Relaxed structures from a DFT study of interstitial P at the Σ7 (321)[-111] symmetric tilt grain boundary in bcc W; one P atom per 0.38 nm² of boundary, pulled along its normal at 0 K with the lateral lattice held, 60-site bicrystal 5.5 Å across at its narrowest with boundaries 13 Å apart

They can include metastable forms, forms that only their symmetry keeps from distorting, and reference structures, such as a clean host or a free molecule. Many lattices were held, and may come from another functional. Learned potentials proposed many of the starting structures, and made any amorphous part.

A periodic cell (2 P and 60 W atoms), relaxed in r2SCAN with the lattice held, which leaves a compressive stress of 10.3 GPa along z:
62
Lattice="5.496 0 0 1.832 6.8547 0 0 0 26.0261" pbc="T T T"
W 3.233 1.3 0.594
W 0.441 1.206 0.659
W 5.129 3.806 1.309
W 2.479 3.834 1.393
W 4.219 6.219 2.182
W 6.941 6.185 2.198
W 1.468 1.807 3.068
W 4.217 1.814 3.054
W 6.052 4.248 3.838
W 3.315 4.264 3.876
W 2.383 6.702 4.704
W 5.133 6.702 4.696
W 2.384 2.303 5.537
W 5.131 2.3 5.528
W 1.467 4.741 6.353
W 4.218 4.738 6.352
W 4.215 0.349 7.197
W 1.47 0.35 7.2
W 3.326 2.787 8.049
W 6.062 2.786 8.048
W 2.38 5.238 8.817
W 5.114 5.224 8.817
W 2.395 0.825 9.73
W 5.135 0.865 9.719
W 1.56 3.227 10.473
W 4.227 3.252 10.649
W 3.225 5.711 11.222
W 5.993 5.754 11.209
W 0.556 1.186 12.367
W 3.298 1.188 12.368
P 5.968 3.719 12.515
W 4.088 5.557 13.607
W 6.881 5.651 13.673
W 2.192 3.051 14.322
W 4.842 3.023 14.406
W 3.102 0.638 15.195
W 0.38 0.672 15.211
W 3.105 5.043 16.067
W 5.853 5.05 16.081
W 1.269 2.609 16.851
W 4.006 2.592 16.889
W 2.188 0.154 17.709
W 4.938 0.154 17.718
W 2.19 4.557 18.541
W 4.937 4.554 18.55
W 3.103 2.119 19.365
W 5.854 2.116 19.366
W 3.106 6.508 20.21
W 5.851 6.506 20.213
W 1.259 4.071 21.061
W 3.995 4.07 21.062
W 2.208 1.632 21.83
W 4.941 1.619 21.83
W 2.187 5.991 22.732
W 4.927 6.031 22.743
W 5.761 3.63 23.486
W 3.094 3.605 23.662
W 1.328 1.103 24.222
W 4.096 1.146 24.235
W 4.024 5.669 25.381
W 6.766 5.671 25.381
P 1.354 3.138 25.528

A periodic cell (2 P and 60 W atoms), relaxed in r2SCAN with the lattice held, which leaves a tensile stress of 3.3 GPa along z:
62
Lattice="5.496 0 0 1.832 6.8547 0 0 0 26.8069" pbc="T T T"
W 3.233 1.254 0.618
W 0.442 1.199 0.685
W 5.109 3.793 1.391
W 2.444 3.806 1.469
W 4.196 6.202 2.269
W 6.923 6.177 2.281
W 1.453 1.789 3.17
W 4.202 1.796 3.159
W 3.293 4.247 4.006
W 6.034 4.235 3.977
W 5.118 6.686 4.843
W 2.368 6.685 4.853
W 2.367 2.285 5.703
W 5.114 2.282 5.695
W 1.453 4.726 6.549
W 4.204 4.723 6.548
W 1.453 0.333 7.41
W 4.198 0.333 7.409
W 3.304 2.772 8.275
W 6.05 2.769 8.274
W 2.367 5.227 9.081
W 5.104 5.215 9.076
W 2.37 0.805 10.005
W 5.114 0.838 9.988
W 1.519 3.217 10.769
W 4.203 3.235 10.879
W 3.223 5.692 11.56
W 5.985 5.743 11.55
W 0.541 1.204 12.721
W 3.282 1.214 12.726
P 5.94 3.715 12.892
W 4.089 5.598 14.022
W 6.88 5.654 14.089
W 2.214 3.059 14.796
W 4.878 3.047 14.872
W 0.4 0.676 15.684
W 3.127 0.65 15.672
W 3.121 5.056 16.562
W 5.87 5.063 16.574
W 1.289 2.617 17.38
W 4.029 2.606 17.409
W 2.205 0.166 18.247
W 4.955 0.168 18.257
W 2.209 4.57 19.098
W 4.955 4.567 19.106
W 3.119 2.129 19.951
W 5.87 2.126 19.952
W 3.125 6.519 20.812
W 5.869 6.519 20.814
W 1.272 4.083 21.678
W 4.019 4.081 21.679
W 2.219 1.638 22.48
W 4.956 1.626 22.485
W 2.208 6.014 23.392
W 4.953 6.047 23.409
W 5.803 3.636 24.173
W 3.119 3.617 24.281
W 1.338 1.109 24.953
W 4.1 1.16 24.964
W 4.041 5.638 26.13
W 6.782 5.648 26.124
P 1.39 3.136 26.294

A periodic cell (2 P and 60 W atoms), relaxed in r2SCAN with the lattice held, which leaves a tensile stress of 14.6 GPa along z:
62
Lattice="5.496 0 0 1.832 6.8547 0 0 0 27.5877" pbc="T T T"
W 3.218 1.212 0.639
W 0.425 1.18 0.709
W 2.409 3.776 1.539
W 5.086 3.768 1.475
W 4.168 6.184 2.353
W 6.896 6.165 2.367
W 1.435 1.772 3.272
W 4.184 1.779 3.266
W 3.271 4.229 4.134
W 6.014 4.222 4.112
W 2.353 6.668 5.001
W 5.103 6.671 4.991
W 2.355 2.271 5.868
W 5.102 2.268 5.863
W 1.444 4.715 6.741
W 4.195 4.712 6.741
W 1.445 0.32 7.618
W 4.189 0.322 7.618
W 3.291 2.762 8.502
W 6.045 2.758 8.498
W 2.361 5.22 9.338
W 5.103 5.208 9.331
W 2.361 0.792 10.274
W 5.11 0.82 10.252
W 1.497 3.215 11.07
W 4.192 3.228 11.117
W 3.235 5.687 11.896
W 5.992 5.74 11.889
W 0.553 1.233 13.06
W 3.289 1.242 13.074
P 5.925 3.732 13.276
W 4.11 5.65 14.433
W 6.903 5.682 14.503
W 2.241 3.094 15.269
W 4.919 3.086 15.334
W 3.16 0.678 16.148
W 0.432 0.697 16.16
W 3.144 5.083 17.06
W 5.893 5.09 17.066
W 1.314 2.64 17.906
W 4.057 2.633 17.929
W 2.225 0.192 18.785
W 4.975 0.194 18.795
W 2.227 4.594 19.657
W 4.974 4.591 19.663
W 5.885 2.148 20.535
W 3.134 2.151 20.535
W 3.14 6.541 21.412
W 5.884 6.543 21.412
W 1.283 4.105 22.292
W 4.037 4.101 22.296
W 4.968 1.643 23.132
W 2.226 1.655 23.125
W 2.218 6.043 24.046
W 4.968 6.071 24.068
W 3.136 3.635 24.911
W 5.832 3.648 24.863
W 1.337 1.123 25.683
W 4.093 1.176 25.689
W 4.039 5.621 26.868
W 6.776 5.63 26.854
P 1.394 3.132 27.072

A periodic cell (2 P and 60 W atoms), relaxed in r2SCAN with the lattice held, which leaves a tensile stress of 23.6 GPa along z:
62
Lattice="5.496 0 0 1.832 6.8547 0 0 0 28.3684" pbc="T T T"
W 0.388 1.116 0.735
W 3.181 1.142 0.657
W 2.362 3.706 1.601
W 5.044 3.69 1.585
W 4.125 6.133 2.44
W 6.853 6.115 2.459
W 1.405 1.723 3.38
W 4.15 1.728 3.377
W 3.232 4.179 4.266
W 5.978 4.175 4.251
W 5.07 6.62 5.143
W 2.322 6.619 5.15
W 2.325 2.225 6.035
W 5.071 2.222 6.033
W 1.418 4.671 6.933
W 4.168 4.668 6.933
W 1.42 0.277 7.825
W 4.163 0.28 7.829
W 3.266 2.722 8.731
W 6.024 2.716 8.72
W 2.337 5.183 9.588
W 5.085 5.17 9.582
W 2.339 0.75 10.546
W 5.092 0.775 10.514
W 1.46 3.191 11.359
W 4.172 3.198 11.361
W 3.242 5.661 12.219
W 5.983 5.704 12.228
W 0.551 1.23 13.393
W 3.31 1.22 13.394
P 6.131 3.716 13.712
W 4.152 5.722 14.841
W 6.944 5.748 14.919
W 2.289 3.174 15.77
W 4.97 3.158 15.785
W 0.48 0.749 16.644
W 3.208 0.73 16.624
W 3.182 5.135 17.561
W 5.927 5.14 17.564
W 1.354 2.688 18.435
W 4.1 2.685 18.45
W 2.262 0.244 19.327
W 5.01 0.244 19.334
W 2.261 4.641 20.218
W 5.007 4.638 20.22
W 3.164 2.195 21.118
W 5.914 2.193 21.117
W 3.169 6.583 22.013
W 5.912 6.586 22.009
W 1.308 4.147 22.904
W 4.066 4.142 22.915
W 2.247 1.693 23.766
W 4.994 1.68 23.773
W 2.24 6.089 24.698
W 4.993 6.113 24.73
W 3.159 3.665 25.546
W 5.872 3.672 25.543
W 1.348 1.159 26.412
W 4.09 1.203 26.404
W 4.023 5.644 27.578
W 6.78 5.633 27.576
P 1.206 3.147 27.896

A periodic cell (2 P and 60 W atoms), relaxed in r2SCAN with the lattice held, which leaves a tensile stress of 29.4 GPa along z:
62
Lattice="5.496 0 0 1.832 6.8547 0 0 0 29.1492" pbc="T T T"
W 0.365 1.025 0.748
W 3.157 1.028 0.684
W 5.01 3.541 1.748
W 2.312 3.576 1.734
W 4.09 6.036 2.531
W 6.817 6.03 2.567
W 1.385 1.62 3.504
W 4.125 1.629 3.5
W 3.2 4.079 4.42
W 5.945 4.08 4.404
W 2.296 6.521 5.307
W 5.044 6.519 5.306
W 2.304 2.132 6.209
W 5.051 2.129 6.213
W 1.4 4.58 7.13
W 4.149 4.579 7.128
W 1.404 0.186 8.034
W 4.147 0.19 8.038
W 6.011 2.629 8.941
W 3.248 2.635 8.955
W 2.324 5.099 9.831
W 5.075 5.086 9.825
W 2.328 0.667 10.802
W 5.083 0.686 10.76
W 4.167 3.123 11.598
W 1.441 3.124 11.658
W 3.25 5.593 12.518
W 5.985 5.623 12.548
W 3.332 1.132 13.61
W 0.554 1.197 13.633
P 6.239 3.683 14.158
W 4.185 5.835 15.258
W 6.977 5.839 15.322
W 2.332 3.323 16.323
W 5.03 3.287 16.309
W 0.524 0.833 17.142
W 3.252 0.827 17.106
W 3.217 5.234 18.075
W 5.957 5.243 18.079
W 1.397 2.783 18.979
W 4.142 2.784 18.995
W 2.298 0.344 19.881
W 5.046 0.342 19.882
W 2.291 4.734 20.788
W 5.037 4.731 20.784
W 3.193 2.284 21.704
W 5.942 2.283 21.705
W 3.195 6.672 22.613
W 5.938 6.676 22.609
W 1.331 4.234 23.517
W 4.094 4.228 23.531
W 2.267 1.777 24.4
W 5.019 1.764 24.407
W 2.259 6.177 25.335
W 5.014 6.196 25.377
W 3.175 3.74 26.174
W 5.901 3.739 26.233
W 1.357 1.24 27.122
W 4.092 1.27 27.092
W 4.01 5.731 28.184
W 6.788 5.666 28.208
P 1.103 3.181 28.733

A periodic cell (2 P and 60 W atoms), relaxed in r2SCAN with the lattice held, which leaves a tensile stress of 30.5 GPa along z:
62
Lattice="5.496 0 0 1.832 6.8547 0 0 0 29.5396" pbc="T T T"
W 3.155 0.948 0.721
W 0.361 0.96 0.754
W 2.286 3.476 1.838
W 4.992 3.435 1.859
W 4.073 5.966 2.599
W 6.802 5.965 2.637
W 1.375 1.538 3.583
W 4.115 1.547 3.577
W 3.184 4 4.517
W 5.928 4.003 4.498
W 2.284 6.443 5.398
W 5.03 6.44 5.401
W 2.295 2.056 6.305
W 5.043 2.052 6.312
W 1.39 4.504 7.234
W 4.139 4.503 7.232
W 1.394 0.109 8.141
W 4.138 0.114 8.144
W 3.239 2.56 9.065
W 6.004 2.554 9.054
W 5.071 5.011 9.942
W 2.317 5.025 9.952
W 2.325 0.595 10.918
W 5.079 0.611 10.87
W 4.171 3.053 11.72
W 1.438 3.058 11.8
W 3.247 5.533 12.64
W 5.984 5.547 12.695
W 0.548 1.148 13.715
W 3.335 1.054 13.652
P 6.251 3.659 14.394
W 4.19 5.917 15.492
W 6.983 5.906 15.524
W 2.353 3.43 16.63
W 5.059 3.39 16.609
W 0.543 0.9 17.408
W 3.271 0.899 17.37
W 3.23 5.318 18.347
W 5.97 5.327 18.354
W 1.417 2.862 19.269
W 4.16 2.864 19.288
W 2.314 0.424 20.172
W 5.061 0.422 20.169
W 2.301 4.812 21.083
W 5.048 4.809 21.077
W 3.205 2.361 22.003
W 5.954 2.36 22.005
W 3.206 6.75 22.916
W 5.95 6.755 22.912
W 1.34 4.31 23.825
W 4.105 4.304 23.836
W 5.027 1.839 24.723
W 2.273 1.853 24.713
W 2.265 6.252 25.641
W 5.019 6.269 25.69
W 3.174 3.811 26.49
W 5.906 3.806 26.571
W 4.098 1.331 27.411
W 1.36 1.316 27.465
W 4.009 5.809 28.424
W 6.797 5.715 28.486
P 1.094 3.205 29.163

A periodic cell (2 P and 60 W atoms), relaxed in r2SCAN with the lattice held, which leaves a tensile stress of 30.1 GPa along z:
62
Lattice="5.496 0 0 1.832 6.8547 0 0 0 29.7348" pbc="T T T"
W 0.37 0.906 0.767
W 3.163 0.869 0.775
W 2.273 3.397 1.896
W 4.984 3.358 1.924
W 4.066 5.906 2.647
W 6.798 5.903 2.682
W 1.37 1.469 3.627
W 4.11 1.478 3.62
W 5.919 3.936 4.548
W 3.177 3.931 4.569
W 2.277 6.375 5.443
W 5.022 6.373 5.447
W 2.29 1.988 6.352
W 5.038 1.984 6.359
W 1.382 4.438 7.278
W 4.13 4.435 7.278
W 1.388 0.04 8.185
W 4.131 0.045 8.188
W 3.232 2.495 9.107
W 5.998 2.486 9.099
W 5.068 4.943 9.987
W 2.311 4.958 10
W 5.072 0.547 10.906
W 2.323 0.53 10.955
W 4.175 2.99 11.768
W 1.438 2.99 11.857
W 3.239 5.481 12.661
W 5.979 5.477 12.751
W 3.329 0.972 13.648
W 0.542 1.076 13.726
P 6.227 3.651 14.513
W 4.184 5.99 15.647
W 6.977 5.952 15.635
W 2.364 3.5 16.797
W 5.075 3.461 16.768
W 3.282 0.951 17.519
W 0.549 0.953 17.554
W 3.238 5.38 18.492
W 5.978 5.388 18.499
W 1.429 2.921 19.42
W 4.171 2.925 19.441
W 2.326 0.483 20.319
W 5.071 0.481 20.315
W 2.31 4.872 21.231
W 5.058 4.868 21.223
W 3.217 2.42 22.15
W 5.966 2.417 22.15
W 3.216 6.81 23.06
W 5.96 6.815 23.057
W 1.35 4.368 23.971
W 4.116 4.36 23.979
W 2.28 1.911 24.859
W 5.036 1.896 24.872
W 2.276 6.307 25.778
W 5.025 6.324 25.827
W 3.174 3.864 26.639
W 5.909 3.862 26.728
W 4.108 1.373 27.535
W 1.368 1.375 27.622
W 4.018 5.878 28.524
W 6.805 5.775 28.599
P 1.117 3.204 29.379

A periodic cell (2 P and 60 W atoms), relaxed in PBEsol with the lattice held, which leaves a compressive stress of 10.4 GPa along z:
62
Lattice="5.4669 0 0 1.8223 6.8184 0 0 0 25.8883" pbc="T T T"
W 0.433 1.187 0.647
W 3.211 1.298 0.586
W 5.109 3.787 1.284
W 2.47 3.828 1.392
W 4.184 6.189 2.168
W 6.889 6.154 2.187
W 1.456 1.802 3.044
W 4.191 1.81 3.03
W 6.015 4.228 3.814
W 3.296 4.246 3.855
W 2.365 6.671 4.675
W 5.1 6.671 4.668
W 2.369 2.293 5.503
W 5.101 2.289 5.496
W 1.455 4.718 6.315
W 4.192 4.715 6.314
W 4.191 0.35 7.154
W 1.461 0.351 7.159
W 3.306 2.773 8.004
W 6.029 2.773 7.999
W 2.363 5.212 8.767
W 5.081 5.196 8.765
W 2.381 0.821 9.676
W 5.108 0.864 9.663
W 1.557 3.209 10.419
W 4.209 3.234 10.588
W 5.954 5.724 11.142
W 3.202 5.673 11.159
W 0.54 1.175 12.297
W 3.273 1.183 12.3
P 5.919 3.7 12.448
W 4.073 5.52 13.531
W 6.851 5.632 13.591
W 2.176 3.031 14.228
W 4.814 2.991 14.336
W 3.1 0.629 15.112
W 0.395 0.665 15.131
W 3.093 5.009 15.974
W 5.828 5.017 15.989
W 1.269 2.59 16.759
W 3.988 2.573 16.799
W 2.184 0.148 17.612
W 4.919 0.148 17.62
W 2.183 4.529 18.44
W 4.915 4.526 18.447
W 3.092 2.103 19.258
W 5.829 2.1 19.259
W 3.093 6.469 20.098
W 5.823 6.468 20.103
W 1.255 4.046 20.943
W 3.978 4.046 20.948
W 2.203 1.622 21.71
W 4.922 1.607 21.711
W 2.176 5.955 22.607
W 4.903 5.998 22.62
W 5.727 3.61 23.364
W 3.075 3.584 23.532
W 1.33 1.094 24.086
W 4.082 1.146 24.103
W 4.011 5.636 25.245
W 6.744 5.644 25.241
P 1.365 3.118 25.392

A periodic cell (2 P and 60 W atoms), relaxed in PBEsol with the lattice held, which leaves a tensile stress of 3.2 GPa along z:
62
Lattice="5.4669 0 0 1.8223 6.8184 0 0 0 26.665" pbc="T T T"
W 3.213 1.256 0.613
W 0.438 1.193 0.676
W 5.085 3.78 1.37
W 2.431 3.801 1.465
W 4.162 6.176 2.253
W 6.872 6.151 2.267
W 1.439 1.788 3.149
W 4.174 1.796 3.135
W 3.271 4.233 3.984
W 5.995 4.221 3.952
W 2.348 6.657 4.824
W 5.084 6.658 4.816
W 2.35 2.28 5.669
W 5.083 2.277 5.663
W 1.44 4.709 6.512
W 4.176 4.706 6.51
W 1.442 0.338 7.37
W 4.172 0.338 7.367
W 3.282 2.762 8.23
W 6.015 2.76 8.226
W 2.349 5.205 9.033
W 5.07 5.192 9.025
W 5.085 0.841 9.934
W 2.355 0.805 9.952
W 1.512 3.202 10.713
W 4.181 3.222 10.821
W 3.195 5.659 11.498
W 5.941 5.719 11.484
W 0.519 1.194 12.651
W 3.252 1.212 12.66
P 5.881 3.696 12.817
W 4.06 5.57 13.946
W 6.834 5.633 14.008
W 2.187 3.046 14.702
W 4.842 3.025 14.798
W 0.4 0.675 15.6
W 3.111 0.65 15.586
W 3.098 5.03 16.468
W 5.833 5.038 16.481
W 1.277 2.605 17.285
W 4.001 2.594 17.317
W 2.189 0.168 18.148
W 4.925 0.169 18.156
W 2.19 4.549 18.996
W 4.922 4.546 19.002
W 3.096 2.12 19.843
W 5.832 2.118 19.844
W 3.1 6.488 20.699
W 5.83 6.488 20.702
W 1.258 4.066 21.559
W 3.991 4.064 21.563
W 2.202 1.635 22.358
W 4.924 1.621 22.365
W 2.187 5.985 23.266
W 4.917 6.021 23.285
W 5.76 3.624 24.045
W 3.091 3.605 24.154
W 1.331 1.108 24.816
W 4.078 1.168 24.831
W 4.02 5.614 25.993
W 6.753 5.633 25.984
P 1.39 3.13 26.149

A periodic cell (2 P and 60 W atoms), relaxed in PBEsol with the lattice held, which leaves a tensile stress of 14.6 GPa along z:
62
Lattice="5.4669 0 0 1.8223 6.8184 0 0 0 27.4416" pbc="T T T"
W 3.198 1.207 0.633
W 0.423 1.165 0.701
W 5.058 3.748 1.454
W 2.392 3.76 1.528
W 4.132 6.149 2.336
W 6.845 6.129 2.351
W 1.418 1.761 3.249
W 4.152 1.769 3.24
W 3.245 4.205 4.109
W 5.973 4.197 4.086
W 2.329 6.631 4.969
W 5.064 6.633 4.961
W 2.332 2.257 5.833
W 5.065 2.254 5.83
W 1.425 4.688 6.702
W 4.161 4.686 6.703
W 1.427 0.317 7.576
W 4.156 0.318 7.575
W 6.002 2.742 8.449
W 3.263 2.745 8.456
W 2.336 5.191 9.29
W 5.063 5.177 9.28
W 2.338 0.786 10.22
W 5.072 0.817 10.197
W 1.48 3.194 11.006
W 4.162 3.208 11.066
W 3.199 5.649 11.831
W 5.938 5.71 11.822
W 0.519 1.212 12.995
W 3.251 1.234 13.011
P 5.895 3.701 13.2
W 4.074 5.613 14.354
W 6.849 5.655 14.422
W 2.214 3.073 15.174
W 4.88 3.06 15.25
W 0.427 0.692 16.072
W 3.139 0.672 16.057
W 3.12 5.053 16.961
W 5.854 5.06 16.97
W 1.3 2.624 17.807
W 4.027 2.616 17.83
W 2.208 0.188 18.682
W 4.943 0.19 18.69
W 2.208 4.567 19.55
W 4.94 4.564 19.554
W 3.112 2.135 20.423
W 5.847 2.133 20.423
W 3.116 6.503 21.296
W 5.846 6.505 21.296
W 1.27 4.08 22.17
W 4.01 4.076 22.177
W 2.21 1.644 23.001
W 4.937 1.63 23.01
W 2.2 6.004 23.918
W 4.935 6.036 23.941
W 5.793 3.627 24.726
W 3.11 3.614 24.786
W 1.335 1.112 25.543
W 4.073 1.173 25.552
W 4.021 5.588 26.731
W 6.754 5.61 26.717
P 1.369 3.121 26.922

A periodic cell (2 P and 60 W atoms), relaxed in PBEsol with the lattice held, which leaves a tensile stress of 23.7 GPa along z:
62
Lattice="5.4669 0 0 1.8223 6.8184 0 0 0 28.2183" pbc="T T T"
W 0.393 1.096 0.726
W 3.164 1.125 0.651
W 2.341 3.682 1.579
W 5.008 3.665 1.562
W 4.087 6.088 2.421
W 6.802 6.069 2.439
W 4.116 1.708 3.346
W 1.385 1.704 3.352
W 3.202 4.145 4.234
W 5.934 4.141 4.221
W 2.293 6.573 5.114
W 5.027 6.573 5.108
W 2.299 2.201 5.997
W 5.03 2.198 5.996
W 1.395 4.635 6.89
W 4.13 4.633 6.891
W 1.398 0.264 7.78
W 4.126 0.267 7.783
W 3.232 2.695 8.681
W 5.974 2.69 8.667
W 2.309 5.145 9.537
W 5.04 5.129 9.528
W 2.309 0.733 10.49
W 5.047 0.761 10.458
W 1.433 3.161 11.284
W 4.135 3.168 11.308
W 3.202 5.613 12.154
W 5.922 5.663 12.16
W 0.503 1.2 13.331
W 3.265 1.21 13.333
P 6.145 3.67 13.629
W 4.11 5.687 14.761
W 6.879 5.716 14.835
W 2.269 3.145 15.674
W 4.935 3.129 15.686
W 0.472 0.742 16.549
W 3.188 0.722 16.531
W 3.158 5.102 17.456
W 5.889 5.106 17.462
W 1.34 2.669 18.331
W 4.072 2.664 18.343
W 2.246 0.236 19.218
W 4.98 0.237 19.224
W 2.243 4.611 20.105
W 4.975 4.608 20.106
W 3.144 2.176 21
W 5.878 2.173 21
W 3.147 6.542 21.892
W 5.876 6.545 21.889
W 1.299 4.118 22.777
W 4.041 4.113 22.791
W 2.233 1.679 23.638
W 4.964 1.663 23.646
W 2.225 6.046 24.567
W 4.963 6.074 24.598
W 3.138 3.64 25.418
W 5.838 3.647 25.396
W 1.35 1.143 26.268
W 4.071 1.195 26.263
W 4.009 5.598 27.442
W 6.766 5.607 27.438
P 1.154 3.134 27.736

A periodic cell (2 P and 60 W atoms), relaxed in PBEsol with the lattice held, which leaves a tensile stress of 30.0 GPa along z:
62
Lattice="5.4669 0 0 1.8223 6.8184 0 0 0 28.9949" pbc="T T T"
W 0.375 1.013 0.74
W 3.14 1.013 0.68
W 4.965 3.532 1.711
W 2.285 3.564 1.695
W 4.05 6 2.512
W 6.768 5.993 2.541
W 1.359 1.612 3.471
W 4.086 1.618 3.465
W 3.166 4.056 4.381
W 5.897 4.056 4.368
W 2.263 6.485 5.268
W 4.996 6.484 5.268
W 2.272 2.118 6.169
W 5.004 2.115 6.173
W 1.372 4.555 7.085
W 4.106 4.553 7.084
W 1.375 0.185 7.989
W 4.104 0.188 7.993
W 3.209 2.619 8.906
W 5.955 2.614 8.891
W 2.29 5.07 9.781
W 5.025 5.057 9.773
W 2.292 0.661 10.748
W 5.031 0.682 10.71
W 4.121 3.104 11.547
W 1.406 3.105 11.585
W 3.207 5.556 12.461
W 5.921 5.592 12.484
W 3.282 1.141 13.574
W 0.505 1.172 13.576
P 6.262 3.637 14.063
W 4.141 5.794 15.177
W 6.906 5.793 15.237
W 4.996 3.243 16.192
W 2.316 3.275 16.208
W 0.513 0.814 17.038
W 3.231 0.806 17.009
W 3.195 5.189 17.962
W 5.922 5.195 17.968
W 1.384 2.751 18.865
W 4.115 2.751 18.878
W 2.285 0.323 19.765
W 5.018 0.322 19.765
W 2.277 4.692 20.67
W 5.008 4.689 20.666
W 3.174 2.254 21.581
W 5.908 2.251 21.582
W 3.177 6.619 22.489
W 5.905 6.622 22.486
W 1.325 4.193 23.388
W 4.071 4.188 23.403
W 2.255 1.75 24.27
W 4.991 1.737 24.278
W 2.249 6.125 25.207
W 4.988 6.146 25.245
W 3.159 3.703 26.044
W 5.874 3.702 26.083
W 1.359 1.215 26.981
W 4.072 1.251 26.958
W 6.775 5.635 28.073
W 3.998 5.666 28.071
P 1.018 3.17 28.56

A periodic cell (2 P and 60 W atoms), relaxed in PBEsol with the lattice held, which leaves a tensile stress of 31.3 GPa along z:
62
Lattice="5.4669 0 0 1.8223 6.8184 0 0 0 29.7716" pbc="T T T"
W 3.159 0.8 0.826
W 0.395 0.869 0.77
W 2.247 3.337 1.911
W 4.949 3.306 1.93
W 4.034 5.834 2.675
W 6.759 5.833 2.707
W 1.347 1.424 3.637
W 4.075 1.429 3.63
W 3.148 3.87 4.576
W 5.874 3.876 4.561
W 2.247 6.304 5.452
W 4.976 6.303 5.454
W 2.261 1.939 6.361
W 4.994 1.935 6.368
W 1.358 4.379 7.284
W 4.091 4.376 7.285
W 1.362 0.005 8.192
W 4.092 0.009 8.194
W 3.198 2.447 9.112
W 5.947 2.438 9.104
W 2.28 4.896 10.004
W 5.022 4.883 9.992
W 5.021 0.509 10.915
W 2.291 0.494 10.953
W 1.407 2.941 11.85
W 4.133 2.943 11.769
W 3.206 5.42 12.66
W 5.925 5.41 12.757
W 3.277 0.937 13.654
W 0.52 1.035 13.716
P 6.272 3.583 14.527
W 6.889 5.926 15.65
W 4.126 5.989 15.697
W 2.334 3.489 16.803
W 5.034 3.457 16.785
W 3.247 0.963 17.546
W 0.523 0.964 17.58
W 3.207 5.369 18.505
W 5.934 5.374 18.511
W 1.406 2.923 19.434
W 4.133 2.929 19.449
W 2.304 0.497 20.328
W 5.034 0.496 20.325
W 2.287 4.866 21.242
W 5.02 4.862 21.234
W 3.19 2.426 22.158
W 5.923 2.423 22.157
W 3.189 6.794 23.066
W 5.918 6.798 23.065
W 1.333 4.365 23.978
W 4.082 4.357 23.985
W 2.258 1.922 24.866
W 5 1.909 24.878
W 2.26 6.296 25.788
W 4.989 6.311 25.824
W 3.146 3.863 26.643
W 5.872 3.866 26.725
W 4.074 1.385 27.527
W 1.355 1.4 27.633
W 4.006 5.879 28.522
W 6.759 5.778 28.587
P 1.022 3.216 29.416

A periodic cell (2 P and 60 W atoms), relaxed in RPBE with the lattice held, which leaves a compressive stress of 9.5 GPa along z:
62
Lattice="5.5404 0 0 1.8468 6.9101 0 0 0 26.2366" pbc="T T T"
W 3.255 1.306 0.598
W 0.438 1.2 0.66
W 5.17 3.833 1.311
W 2.5 3.869 1.402
W 6.983 6.23 2.218
W 4.241 6.266 2.2
W 1.474 1.819 3.089
W 4.245 1.827 3.074
W 3.336 4.295 3.907
W 6.093 4.277 3.867
W 2.395 6.753 4.74
W 5.167 6.753 4.733
W 2.398 2.317 5.579
W 5.167 2.313 5.571
W 1.472 4.775 6.402
W 4.245 4.772 6.4
W 1.477 0.349 7.256
W 4.244 0.347 7.253
W 3.349 2.805 8.113
W 6.108 2.804 8.11
W 2.392 5.276 8.886
W 5.147 5.26 8.885
W 2.41 0.826 9.807
W 5.173 0.868 9.795
W 1.573 3.247 10.556
W 4.259 3.273 10.734
W 3.244 5.749 11.31
W 6.033 5.795 11.296
W 0.547 1.188 12.462
W 3.316 1.192 12.464
P 6.02 3.746 12.618
W 4.126 5.598 13.716
W 6.943 5.703 13.778
W 2.21 3.07 14.429
W 4.88 3.034 14.521
W 3.139 0.638 15.318
W 0.397 0.673 15.336
W 3.135 5.077 16.192
W 5.906 5.085 16.207
W 1.287 2.626 16.985
W 4.044 2.609 17.025
W 2.213 0.15 17.851
W 4.985 0.15 17.859
W 2.213 4.59 18.689
W 4.982 4.586 18.698
W 3.135 2.132 19.519
W 5.908 2.129 19.52
W 3.136 6.556 20.371
W 5.903 6.554 20.374
W 1.272 4.1 21.228
W 4.031 4.099 21.231
W 2.233 1.643 22.003
W 4.988 1.627 22.004
W 2.207 6.035 22.913
W 4.97 6.077 22.926
W 5.807 3.656 23.674
W 3.121 3.63 23.852
W 1.347 1.109 24.414
W 4.136 1.154 24.428
W 4.064 5.712 25.582
W 6.834 5.716 25.581
P 1.358 3.158 25.736

A periodic cell (2 P and 60 W atoms), relaxed in RPBE with the lattice held, which leaves a tensile stress of 3.0 GPa along z:
62
Lattice="5.5404 0 0 1.8468 6.9101 0 0 0 27.0237" pbc="T T T"
W 3.257 1.259 0.623
W 0.442 1.195 0.69
W 5.146 3.819 1.401
W 2.462 3.837 1.474
W 4.218 6.247 2.286
W 6.965 6.22 2.3
W 1.458 1.8 3.194
W 4.228 1.806 3.181
W 3.312 4.276 4.037
W 6.074 4.264 4.007
W 2.377 6.733 4.89
W 5.15 6.734 4.882
W 2.379 2.298 5.747
W 5.148 2.295 5.739
W 1.456 4.758 6.6
W 4.229 4.755 6.599
W 1.458 0.33 7.469
W 4.225 0.33 7.468
W 3.324 2.788 8.342
W 6.093 2.785 8.338
W 5.135 5.249 9.148
W 2.377 5.264 9.153
W 2.383 0.804 10.086
W 5.149 0.84 10.068
W 1.527 3.236 10.849
W 4.232 3.256 10.97
W 6.019 5.783 11.642
W 3.238 5.73 11.652
W 0.528 1.204 12.823
W 3.298 1.218 12.825
P 6.02 3.736 13
W 4.119 5.646 14.135
W 6.934 5.71 14.202
W 2.23 3.086 14.913
W 4.914 3.068 14.985
W 0.411 0.686 15.812
W 3.158 0.658 15.798
W 3.148 5.099 16.693
W 5.919 5.105 16.706
W 1.303 2.642 17.519
W 4.065 2.63 17.549
W 2.227 0.171 18.394
W 4.999 0.172 18.402
W 2.229 4.61 19.251
W 4.997 4.607 19.259
W 3.147 2.149 20.111
W 5.92 2.147 20.112
W 3.152 6.575 20.98
W 5.918 6.575 20.981
W 1.284 4.12 21.85
W 4.052 4.117 21.854
W 4.999 1.641 22.665
W 2.241 1.656 22.66
W 2.228 6.065 23.58
W 4.994 6.101 23.598
W 5.85 3.67 24.361
W 3.145 3.649 24.482
W 1.357 1.122 25.154
W 4.138 1.175 25.164
W 4.078 5.687 26.337
W 6.848 5.701 26.335
P 1.358 3.168 26.511
